Relaxed structures: Pm-3m PdCu3(100) on Pmc21 ScAlN2(010) [wurtzite (10-10)]

6 cells of PdCu3(100) on 5 of ScAlN2(010), with [012] along [201]; the film is strained by +1.3% and +0.3% in the plane and −1.0% along its normal. The learned potential PET-MAD placed the film on the substrate, for up to three pairs of terminations. DFT then relaxed up to 6 Å on each side of the interface, with the rest of the substrate held and the rest of the film rigid, and the same atoms of each slab alone.

The interface (40 Al, 72 Cu, 80 N, 24 Pd and 40 Sc atoms), relaxed in r2SCAN+rVV10:
256
Lattice="-6.6435 4.9339 0 -3.3217 -9.8678 0 0 0 50.4" pbc="T T F"
N -6.65 -7.006 7.137
N -3.328 -7.006 7.137
Sc -6.649 -4.965 7.111
Sc -3.328 -4.965 7.111
N -6.65 -2.072 7.137
N -3.328 -2.072 7.137
Sc -6.649 -0.031 7.111
Sc -3.328 -0.031 7.111
N -6.65 2.862 7.137
Sc -6.649 4.903 7.111
Al -4.989 -7.435 7.974
Al -8.311 -2.501 7.974
Al -4.989 -2.501 7.974
Al -1.667 -2.501 7.974
Al -4.989 2.433 7.974
N -8.311 -4.423 8.118
N -4.989 -4.423 8.118
N -1.667 -4.423 8.118
N -4.989 0.511 8.118
N -1.667 0.511 8.118
N -4.988 -6.898 9.788
N -8.31 -1.964 9.788
N -4.988 -1.964 9.788
N -1.666 -1.964 9.788
N -4.988 2.97 9.788
Al -8.309 -5.023 9.908
Al -4.988 -5.023 9.908
Al -8.309 -0.089 9.908
Al -4.988 -0.09 9.908
Al -1.666 -0.089 9.908
N -3.326 -9.559 10.813
N -6.648 -4.625 10.813
N -3.326 -4.625 10.813
N -6.648 0.309 10.813
N -3.326 0.309 10.813
Sc -6.647 -7.395 10.86
Sc -3.325 -7.395 10.86
Sc -6.647 -2.461 10.86
Sc -3.325 -2.461 10.86
Sc -6.647 2.473 10.86
Sc -3.322 -9.865 12.929
Sc -6.644 -4.931 12.929
Sc -3.322 -4.931 12.929
Sc -6.644 0.003 12.929
Sc -3.322 0.003 12.929
N -6.643 -7.093 12.977
N -3.322 -7.093 12.977
N -6.644 -2.159 12.977
N -3.322 -2.159 12.977
N -6.644 2.775 12.977
Al -4.983 -7.493 13.904
Al -8.304 -2.559 13.904
Al -4.983 -2.559 13.904
Al -1.661 -2.559 13.904
Al -4.983 2.375 13.904
N -8.304 -4.437 14.023
N -4.983 -4.437 14.023
N -1.661 -4.437 14.023
N -4.983 0.497 14.023
N -1.661 0.497 14.023
N -4.983 -6.904 15.675
N -8.304 -1.97 15.675
N -4.983 -1.97 15.675
N -1.661 -1.97 15.675
N -4.983 2.964 15.675
Al -8.304 -5.026 15.794
Al -4.983 -5.026 15.794
Al -8.304 -0.092 15.794
Al -4.983 -0.092 15.794
Al -1.661 -0.092 15.794
N -3.322 -9.56 16.722
N -6.644 -4.626 16.722
N -3.322 -4.626 16.722
N -6.644 0.308 16.722
N -3.322 0.308 16.722
Sc -6.644 -7.398 16.769
Sc -3.322 -7.398 16.769
Sc -6.644 -2.464 16.769
Sc -3.322 -2.464 16.769
Sc -6.644 2.47 16.769
Sc -3.322 -9.865 18.845
Sc -6.644 -4.931 18.845
Sc -3.322 -4.931 18.845
Sc -6.644 0.003 18.845
Sc -3.322 0.003 18.845
N -6.643 -7.093 18.893
N -3.322 -7.093 18.893
N -6.644 -2.159 18.893
N -3.322 -2.159 18.893
N -6.644 2.775 18.893
Al -4.983 -7.493 19.82
Al -8.304 -2.559 19.82
Al -4.983 -2.559 19.82
Al -1.661 -2.559 19.82
Al -4.983 2.375 19.82
N -8.304 -4.437 19.939
N -4.983 -4.437 19.939
N -1.661 -4.437 19.939
N -4.983 0.497 19.939
N -1.661 0.497 19.939
N -4.983 -6.904 21.591
N -8.304 -1.97 21.591
N -4.983 -1.97 21.591
N -1.661 -1.97 21.591
N -4.983 2.964 21.591
Al -8.304 -5.026 21.71
Al -4.983 -5.026 21.71
Al -8.304 -0.092 21.71
Al -4.983 -0.092 21.71
Al -1.661 -0.092 21.71
N -3.322 -9.56 22.637
N -6.644 -4.626 22.637
N -3.322 -4.626 22.637
N -6.644 0.308 22.637
N -3.322 0.308 22.637
Sc -6.644 -7.398 22.685
Sc -3.322 -7.398 22.685
Sc -6.644 -2.464 22.685
Sc -3.322 -2.464 22.685
Sc -6.644 2.47 22.685
Sc -9.944 -4.942 24.75
N -6.62 -7.09 24.79
N -3.306 -7.089 24.79
Sc -6.618 -4.928 24.755
Sc -3.319 -4.93 24.753
N -6.623 -2.152 24.8
N -3.311 -2.158 24.793
Sc -6.622 0.004 24.759
Sc -3.304 -0.005 24.751
N -6.627 2.765 24.8
Al -4.963 -7.499 25.705
Al -8.29 -2.559 25.702
Al -1.658 -2.569 25.711
Al -4.964 -2.547 25.731
Al -4.954 2.359 25.702
N -8.281 -4.439 25.831
N -1.653 -4.448 25.826
N -1.64 0.491 25.832
N -4.97 -4.425 25.864
N -4.952 0.482 25.857
N -4.938 -6.901 27.47
N -8.3 -1.982 27.478
N -4.957 -1.951 27.512
N -1.682 -1.979 27.479
N -4.943 2.944 27.463
Al -8.27 -5.041 27.603
Al -4.947 -5.017 27.648
Al -8.311 -0.091 27.608
Al -1.647 -0.1 27.609
Al -4.94 -0.057 27.665
N -3.289 -9.603 28.471
Sc -3.307 -7.491 28.542
N -6.628 -4.649 28.549
N -3.3 -4.564 28.502
N -6.649 0.329 28.47
Sc -6.628 2.483 28.514
Sc -6.595 -7.315 28.562
Sc -3.314 -2.468 28.608
Sc -6.643 -2.435 28.553
N -3.249 0.416 28.553
Cu -6.994 -5.29 30.424
Cu -9.664 -4.972 30.409
Cu -3.122 -4.766 30.437
Cu -7.07 0.087 30.383
Cu -2.296 0.654 30.403
Cu -4.504 -6.746 30.826
Cu -4.925 -0.989 30.795
Cu -4.569 1.561 30.83
Cu -5.903 -3.205 30.935
Cu -8.528 -2.356 30.884
Cu -2.585 -1.753 31.017
Cu -6.873 2.485 31.038
Pd -3.595 -8.38 32.437
Pd -5.09 3.456 32.392
Cu -6.08 -7.464 32.47
Pd -5.197 -5.003 32.489
Cu -7.669 -4.033 32.532
Pd -1.87 -3.581 32.483
Pd -6.84 -1.531 32.509
Cu -2.779 -5.892 32.63
Cu -4.296 -2.551 32.629
Cu -1.029 -0.873 32.65
Pd -3.494 -0.024 32.618
Cu -5.966 0.824 32.653
Cu -4.399 -6.678 34.326
Cu -6.838 -5.773 34.329
Cu -9.305 -4.965 34.338
Cu -6.021 -3.312 34.314
Cu -8.521 -2.523 34.324
Cu -2.661 -1.751 34.338
Cu -4.337 1.675 34.335
Cu -6.821 2.433 34.31
Cu -3.535 -4.2 34.358
Cu -5.173 -0.868 34.372
Cu -7.677 -0.061 34.395
Cu -1.846 0.784 34.371
Pd -3.518 -8.272 36.145
Cu -6.009 -7.45 36.145
Cu -2.687 -5.805 36.145
Pd -5.179 -4.983 36.145
Cu -7.67 -4.16 36.145
Pd -1.857 -3.338 36.145
Cu -4.348 -2.516 36.145
Pd -6.84 -1.693 36.145
Cu -1.026 -0.871 36.145
Pd -3.518 -0.049 36.145
Cu -6.009 0.773 36.145
Pd -5.179 3.24 36.145
Cu -4.348 -6.627 37.959
Cu -6.84 -5.805 37.959
Cu -9.331 -4.983 37.959
Cu -3.518 -4.16 37.959
Cu -6.009 -3.338 37.959
Cu -8.5 -2.516 37.959
Cu -2.687 -1.693 37.959
Cu -5.179 -0.871 37.959
Cu -7.67 -0.049 37.959
Cu -1.857 0.773 37.959
Cu -4.348 1.596 37.959
Cu -6.84 2.418 37.959
Pd -3.517 -8.273 39.745
Cu -6.009 -7.45 39.74
Cu -2.687 -5.805 39.74
Pd -5.178 -4.984 39.745
Cu -7.67 -4.161 39.74
Pd -1.856 -3.339 39.745
Cu -4.348 -2.516 39.74
Pd -6.839 -1.694 39.745
Cu -1.026 -0.872 39.74
Pd -3.517 -0.05 39.745
Cu -6.009 0.773 39.74
Pd -5.178 3.24 39.745
Cu -4.344 -6.626 41.549
Cu -6.84 -5.806 41.547
Cu -9.327 -4.981 41.549
Cu -3.518 -4.162 41.547
Cu -6.005 -3.337 41.549
Cu -8.5 -2.517 41.547
Cu -2.683 -1.692 41.549
Cu -5.179 -0.872 41.547
Cu -7.666 -0.047 41.549
Cu -1.857 0.772 41.547
Cu -4.344 1.597 41.549
Cu -6.84 2.417 41.547
Cu -6.007 -7.451 43.207
Cu -2.685 -5.806 43.207
Cu -7.668 -4.162 43.207
Cu -4.346 -2.517 43.207
Cu -1.024 -0.872 43.207
Cu -6.007 0.772 43.207
Pd -3.518 -8.273 43.368
Pd -5.178 -4.984 43.368
Pd -1.857 -3.339 43.368
Pd -6.839 -1.695 43.368
Pd -3.518 -0.05 43.368
Pd -5.178 3.239 43.368

The strained slab of Pm-3m PdCu3(100) alone (72 Cu and 24 Pd atoms), relaxed in r2SCAN+rVV10:
96
Lattice="-6.6435 4.9339 0 -3.3217 -9.8678 0 0 0 25.6" pbc="T T F"
Cu -4.323 -6.657 6.519
Cu -6.815 -5.835 6.523
Cu -9.306 -5.013 6.519
Cu -3.493 -4.191 6.523
Cu -5.984 -3.368 6.519
Cu -8.475 -2.546 6.523
Cu -2.662 -1.724 6.519
Cu -5.154 -0.901 6.523
Cu -7.645 -0.079 6.519
Cu -1.832 0.743 6.523
Cu -4.323 1.566 6.519
Cu -6.815 2.388 6.523
Pd -3.492 -8.301 8.266
Cu -5.984 -7.479 8.273
Cu -2.662 -5.834 8.273
Pd -5.153 -5.012 8.266
Cu -7.645 -4.19 8.273
Pd -1.832 -3.367 8.266
Cu -4.323 -2.545 8.273
Pd -6.814 -1.723 8.266
Cu -1.001 -0.9 8.273
Pd -3.493 -0.078 8.266
Cu -5.984 0.744 8.273
Pd -5.153 3.211 8.266
Cu -4.324 -6.656 10.073
Cu -6.814 -5.833 10.074
Cu -9.306 -5.012 10.073
Cu -3.492 -4.189 10.074
Cu -5.985 -3.367 10.073
Cu -8.475 -2.544 10.074
Cu -2.663 -1.722 10.073
Cu -5.153 -0.899 10.074
Cu -7.645 -0.078 10.073
Cu -1.832 0.745 10.074
Cu -4.324 1.567 10.073
Cu -6.814 2.39 10.074
Pd -3.491 -8.3 11.858
Cu -5.982 -7.478 11.858
Cu -2.661 -5.833 11.858
Pd -5.152 -5.011 11.858
Cu -7.643 -4.188 11.858
Pd -1.83 -3.366 11.858
Cu -4.322 -2.544 11.858
Pd -6.813 -1.721 11.858
Cu -1 -0.899 11.858
Pd -3.491 -0.077 11.858
Cu -5.982 0.746 11.858
Pd -5.152 3.212 11.858
Cu -4.322 -6.655 13.672
Cu -6.813 -5.833 13.672
Cu -9.304 -5.011 13.672
Cu -3.491 -4.188 13.672
Cu -5.982 -3.366 13.672
Cu -8.474 -2.544 13.672
Cu -2.661 -1.721 13.672
Cu -5.152 -0.899 13.672
Cu -7.643 -0.077 13.672
Cu -1.83 0.746 13.672
Cu -4.321 1.568 13.672
Cu -6.813 2.39 13.672
Pd -3.49 -8.301 15.458
Cu -5.982 -7.478 15.454
Cu -2.661 -5.833 15.454
Pd -5.151 -5.011 15.458
Cu -7.643 -4.189 15.454
Pd -1.829 -3.367 15.458
Cu -4.322 -2.544 15.454
Pd -6.812 -1.722 15.458
Cu -1 -0.9 15.454
Pd -3.49 -0.078 15.458
Cu -5.982 0.745 15.454
Pd -5.151 3.212 15.458
Cu -4.317 -6.654 17.262
Cu -6.813 -5.834 17.26
Cu -9.3 -5.009 17.262
Cu -3.491 -4.189 17.26
Cu -5.978 -3.364 17.262
Cu -8.473 -2.545 17.26
Cu -2.656 -1.72 17.262
Cu -5.152 -0.9 17.26
Cu -7.639 -0.075 17.262
Cu -1.83 0.744 17.26
Cu -4.317 1.569 17.262
Cu -6.813 2.389 17.26
Cu -5.98 -7.479 18.921
Cu -2.658 -5.834 18.921
Cu -7.641 -4.19 18.921
Cu -4.319 -2.545 18.921
Cu -0.997 -0.9 18.921
Cu -5.98 0.744 18.921
Pd -3.491 -8.301 19.081
Pd -5.152 -5.012 19.081
Pd -1.83 -3.367 19.081
Pd -6.812 -1.723 19.081
Pd -3.491 -0.078 19.081
Pd -5.152 3.211 19.081

The interface (40 Al, 72 Cu, 80 N, 24 Pd and 40 Sc atoms), relaxed in r2SCAN+rVV10:
256
Lattice="-6.6435 4.9339 0 -3.3217 -9.8678 0 0 0 50.4" pbc="T T F"
N -6.65 -7.006 7.146
N -3.328 -7.006 7.146
Sc -6.649 -4.965 7.12
Sc -3.328 -4.965 7.12
N -6.65 -2.072 7.146
N -3.328 -2.072 7.146
Sc -6.649 -0.031 7.12
Sc -3.328 -0.031 7.12
N -6.65 2.862 7.146
Sc -6.649 4.903 7.12
Al -4.989 -7.435 7.982
Al -8.311 -2.501 7.982
Al -4.989 -2.501 7.982
Al -1.667 -2.501 7.982
Al -4.989 2.433 7.982
N -8.311 -4.423 8.127
N -4.989 -4.423 8.127
N -1.667 -4.423 8.127
N -4.989 0.511 8.127
N -1.667 0.511 8.127
N -4.988 -6.898 9.797
N -8.31 -1.964 9.797
N -4.988 -1.964 9.797
N -1.666 -1.964 9.797
N -4.988 2.97 9.797
Al -8.309 -5.023 9.917
Al -4.988 -5.023 9.917
Al -8.309 -0.089 9.917
Al -4.988 -0.09 9.917
Al -1.666 -0.089 9.917
N -3.326 -9.559 10.822
N -6.648 -4.625 10.822
N -3.326 -4.625 10.822
N -6.648 0.309 10.822
N -3.326 0.309 10.822
Sc -6.647 -7.395 10.869
Sc -3.325 -7.395 10.869
Sc -6.647 -2.461 10.869
Sc -3.325 -2.461 10.869
Sc -6.647 2.473 10.869
Sc -3.322 -9.865 12.938
Sc -6.644 -4.931 12.938
Sc -3.322 -4.931 12.938
Sc -6.644 0.003 12.938
Sc -3.322 0.003 12.938
N -6.643 -7.093 12.986
N -3.322 -7.093 12.986
N -6.644 -2.159 12.986
N -3.322 -2.159 12.986
N -6.644 2.775 12.986
Al -4.983 -7.493 13.913
Al -8.304 -2.559 13.913
Al -4.983 -2.559 13.913
Al -1.661 -2.559 13.913
Al -4.983 2.375 13.913
N -8.304 -4.437 14.032
N -4.983 -4.437 14.032
N -1.661 -4.437 14.032
N -4.983 0.497 14.032
N -1.661 0.497 14.032
N -4.983 -6.904 15.684
N -8.304 -1.97 15.684
N -4.983 -1.97 15.684
N -1.661 -1.97 15.684
N -4.983 2.964 15.684
Al -8.304 -5.026 15.803
Al -4.983 -5.026 15.803
Al -8.304 -0.092 15.803
Al -4.983 -0.092 15.803
Al -1.661 -0.092 15.803
N -3.322 -9.56 16.73
N -6.644 -4.626 16.73
N -3.322 -4.626 16.73
N -6.644 0.308 16.73
N -3.322 0.308 16.73
Sc -6.644 -7.398 16.778
Sc -3.322 -7.398 16.778
Sc -6.644 -2.464 16.778
Sc -3.322 -2.464 16.778
Sc -6.644 2.47 16.778
Sc -3.322 -9.865 18.854
N -6.643 -7.093 18.901
N -3.322 -7.093 18.901
Sc -6.644 -4.931 18.854
Sc -3.322 -4.931 18.854
N -6.644 -2.159 18.901
N -3.322 -2.159 18.901
Sc -6.644 0.003 18.854
Sc -3.322 0.003 18.854
N -6.644 2.775 18.901
Al -4.983 -7.493 19.829
Al -8.304 -2.559 19.829
Al -4.983 -2.559 19.829
Al -1.661 -2.559 19.829
Al -4.983 2.375 19.829
N -8.304 -4.437 19.947
N -4.983 -4.437 19.947
N -1.661 -4.437 19.947
N -4.983 0.497 19.947
N -1.661 0.497 19.947
N -4.983 -6.904 21.6
N -8.304 -1.97 21.6
N -4.983 -1.97 21.6
N -1.661 -1.97 21.6
N -4.983 2.964 21.6
Al -8.304 -5.026 21.719
Al -4.983 -5.026 21.719
Al -8.304 -0.092 21.719
Al -4.983 -0.092 21.719
Al -1.661 -0.092 21.719
N -3.322 -9.56 22.646
N -6.644 -4.626 22.646
N -3.322 -4.626 22.646
N -6.644 0.308 22.646
N -3.322 0.308 22.646
Sc -6.644 -7.398 22.694
Sc -3.322 -7.398 22.694
Sc -6.644 -2.464 22.694
Sc -3.322 -2.464 22.694
Sc -6.644 2.47 22.694
N -6.636 -7.089 24.799
N -3.322 -7.089 24.799
Sc -9.957 -4.933 24.762
Sc -6.637 -4.93 24.761
Sc -3.315 -4.932 24.765
N -3.314 -2.153 24.803
N -6.64 -2.147 24.804
Sc -6.636 0.01 24.773
Sc -3.318 0.003 24.764
N -6.632 2.774 24.805
Al -4.98 -7.495 25.718
Al -8.305 -2.558 25.717
Al -4.979 -2.553 25.722
Al -1.652 -2.559 25.719
Al -4.967 2.38 25.726
N -8.297 -4.437 25.844
N -4.974 -4.431 25.845
N -1.656 0.492 25.848
N -1.657 -4.435 25.864
N -4.971 0.502 25.868
N -4.991 -6.894 27.481
N -1.64 -1.984 27.488
N -8.335 -1.95 27.477
N -4.975 -1.949 27.486
N -4.945 2.969 27.495
Al -8.283 -5 27.644
Al -5.006 -5.003 27.632
Al -1.629 -0.098 27.628
Al -8.324 -0.066 27.655
Al -4.956 -0.076 27.653
N -3.303 -9.541 28.491
N -3.354 -4.606 28.538
N -6.641 -4.506 28.474
N -6.631 0.33 28.547
N -3.274 0.326 28.542
Sc -6.62 -7.399 28.594
Sc -3.342 -7.388 28.578
Sc -3.317 -2.45 28.552
Sc -6.666 -2.359 28.557
Sc -6.61 2.501 28.568
Cu -3.883 -4.791 30.45
Cu -2.696 0.206 30.463
Pd -6.564 -4.171 30.628
Pd -8.032 -0.623 30.604
Pd -5.237 0.912 30.571
Pd -6.685 4.477 30.573
Pd -4.969 -7.189 30.844
Cu -7.58 -6.47 30.942
Cu -8.998 -3.066 30.985
Pd -3.298 -2.273 31.048
Cu -5.727 -1.608 31.04
Cu -7.527 1.927 31.064
Cu -3.24 -6.334 32.511
Cu -3.373 1.751 32.494
Cu -4.138 -8.845 32.561
Cu -5.812 -5.608 32.602
Cu -8.287 -4.775 32.585
Cu -2.469 -4.037 32.599
Cu -4.981 -3.313 32.577
Cu -7.408 -2.323 32.586
Cu -1.609 -1.271 32.569
Cu -4.149 -0.542 32.598
Cu -6.622 0.167 32.619
Cu -5.832 2.663 32.572
Pd -3.301 -2.291 34.331
Pd -4.965 -7.234 34.352
Cu -7.454 -6.424 34.376
Cu -4.122 -4.782 34.414
Pd -6.635 -3.955 34.394
Cu -9.123 -3.102 34.363
Cu -5.772 -1.491 34.373
Pd -8.267 -0.666 34.395
Cu -2.484 0.194 34.406
Pd -4.981 1.014 34.395
Cu -7.475 1.837 34.367
Pd -6.619 4.304 34.389
Cu -4.134 -8.873 36.178
Cu -3.303 -6.406 36.178
Cu -5.795 -5.584 36.178
Cu -8.286 -4.762 36.178
Cu -2.473 -3.939 36.178
Cu -4.964 -3.117 36.178
Cu -7.455 -2.295 36.178
Cu -1.642 -1.472 36.178
Cu -4.134 -0.65 36.178
Cu -6.625 0.172 36.178
Cu -3.303 1.817 36.178
Cu -5.795 2.639 36.178
Pd -4.964 -7.229 37.992
Cu -7.455 -6.406 37.992
Cu -4.134 -4.762 37.992
Pd -6.625 -3.939 37.992
Cu -9.116 -3.117 37.992
Pd -3.303 -2.295 37.992
Cu -5.795 -1.473 37.992
Pd -8.286 -0.65 37.992
Cu -2.473 0.172 37.992
Pd -4.964 0.995 37.992
Cu -7.455 1.817 37.992
Pd -6.625 4.284 37.992
Cu -4.141 -8.877 39.777
Cu -3.304 -6.408 39.776
Cu -5.802 -5.588 39.777
Cu -8.287 -4.764 39.776
Cu -2.48 -3.943 39.777
Cu -4.965 -3.119 39.776
Cu -7.463 -2.298 39.777
Cu -1.643 -1.474 39.776
Cu -4.141 -0.654 39.777
Cu -6.626 0.17 39.776
Cu -3.304 1.815 39.776
Cu -5.802 2.636 39.777
Pd -4.966 -7.23 41.585
Cu -7.458 -6.409 41.578
Cu -4.136 -4.764 41.578
Pd -6.627 -3.941 41.585
Cu -9.119 -3.119 41.578
Pd -3.305 -2.297 41.585
Cu -5.797 -1.475 41.578
Pd -8.288 -0.652 41.585
Cu -2.475 0.17 41.578
Pd -4.966 0.993 41.585
Cu -7.458 1.815 41.578
Pd -6.627 4.282 41.585
Cu -4.136 -8.876 43.332
Cu -3.304 -6.41 43.327
Cu -5.796 -5.586 43.332
Cu -8.287 -4.765 43.327
Cu -2.475 -3.942 43.332
Cu -4.965 -3.12 43.327
Cu -7.457 -2.297 43.332
Cu -1.643 -1.476 43.327
Cu -4.136 -0.652 43.332
Cu -6.626 0.169 43.327
Cu -3.304 1.813 43.327
Cu -5.796 2.637 43.332

The strained slab of Pm-3m PdCu3(100) alone (72 Cu and 24 Pd atoms), relaxed in r2SCAN+rVV10:
96
Lattice="-6.6435 4.9339 0 -3.3217 -9.8678 0 0 0 25.6" pbc="T T F"
Pd -4.957 -7.227 6.521
Pd -6.621 -3.937 6.52
Pd -3.297 -2.293 6.519
Pd -8.281 -0.647 6.521
Pd -4.957 0.996 6.521
Pd -6.617 4.285 6.521
Cu -7.447 -6.406 6.683
Cu -4.128 -4.76 6.681
Cu -9.111 -3.115 6.684
Cu -5.788 -1.472 6.685
Cu -2.465 0.173 6.682
Cu -7.449 1.819 6.686
Cu -4.127 -8.871 8.339
Cu -3.298 -6.403 8.341
Cu -5.788 -5.581 8.339
Cu -8.279 -4.76 8.342
Cu -2.469 -3.935 8.338
Cu -4.957 -3.115 8.342
Cu -7.451 -2.292 8.339
Cu -1.638 -1.469 8.342
Cu -4.125 -0.649 8.338
Cu -6.618 0.174 8.341
Cu -3.296 1.818 8.341
Cu -5.787 2.642 8.34
Pd -4.956 -7.226 10.142
Cu -7.448 -6.404 10.148
Cu -4.127 -4.758 10.149
Pd -6.617 -3.937 10.142
Cu -9.109 -3.114 10.147
Pd -3.296 -2.292 10.143
Cu -5.787 -1.47 10.146
Pd -8.278 -0.646 10.141
Cu -2.465 0.175 10.149
Pd -4.956 0.996 10.142
Cu -7.448 1.82 10.146
Pd -6.617 4.287 10.141
Cu -4.126 -8.87 11.928
Cu -3.296 -6.403 11.928
Cu -5.787 -5.581 11.928
Cu -8.278 -4.758 11.928
Cu -2.466 -3.936 11.928
Cu -4.957 -3.114 11.928
Cu -7.448 -2.291 11.928
Cu -1.635 -1.469 11.928
Cu -4.126 -0.647 11.928
Cu -6.618 0.176 11.928
Cu -3.296 1.82 11.928
Cu -5.787 2.643 11.928
Pd -4.957 -7.225 13.742
Cu -7.448 -6.403 13.742
Cu -4.126 -4.758 13.742
Pd -6.618 -3.936 13.742
Cu -9.109 -3.114 13.742
Pd -3.296 -2.291 13.742
Cu -5.787 -1.469 13.742
Pd -8.278 -0.647 13.742
Cu -2.466 0.176 13.742
Pd -4.957 0.998 13.742
Cu -7.448 1.82 13.742
Pd -6.618 4.287 13.742
Cu -4.133 -8.873 15.527
Cu -3.297 -6.405 15.526
Cu -5.794 -5.584 15.527
Cu -8.28 -4.76 15.526
Cu -2.473 -3.939 15.527
Cu -4.958 -3.116 15.526
Cu -7.455 -2.295 15.527
Cu -1.636 -1.471 15.526
Cu -4.133 -0.65 15.527
Cu -6.619 0.174 15.526
Cu -3.297 1.818 15.526
Cu -5.794 2.639 15.527
Pd -4.959 -7.227 17.335
Cu -7.451 -6.405 17.328
Cu -4.129 -4.76 17.328
Pd -6.62 -3.938 17.335
Cu -9.111 -3.116 17.328
Pd -3.298 -2.293 17.335
Cu -5.79 -1.471 17.328
Pd -8.28 -0.649 17.335
Cu -2.468 0.173 17.328
Pd -4.959 0.996 17.335
Cu -7.451 1.818 17.328
Pd -6.62 4.285 17.335
Cu -4.128 -8.872 19.081
Cu -3.297 -6.406 19.077
Cu -5.789 -5.583 19.081
Cu -8.28 -4.762 19.077
Cu -2.467 -3.938 19.081
Cu -4.958 -3.117 19.077
Cu -7.45 -2.294 19.081
Cu -1.636 -1.472 19.077
Cu -4.128 -0.649 19.081
Cu -6.619 0.172 19.077
Cu -3.297 1.817 19.077
Cu -5.789 2.64 19.081
